Relaxed structures from a DFT study of Cu3Al (Pmmn)

They can include metastable forms and reference structures, such as a clean host or a free molecule. Learned potentials proposed many of the starting structures, and made any amorphous part.

A crystal (Cu3Al), relaxed in rev-vdW-DF2:
{"group": "Pmmn", "origin": 2, "cell": {"a": 4.217, "b": 5.185, "c": 4.508}, "sites": [["Al", "2a", 0.25, 0.25, 0.334], ["Cu", "2b", 0.25, 0.75, 0.3327], ["Cu", "4e", 0.25, 0.501, 0.8349]]}

A crystal (1 Al and 3 Cu atoms), relaxed in rev-vdW-DF2:
4
Lattice="0 2.9133 2.9133 2.9133 0 2.9133 2.9133 2.9133 0" pbc="T T T"
Al 0 0 0
Cu 1.457 1.457 1.457
Cu 2.913 2.913 2.913
Cu 4.37 4.37 4.37
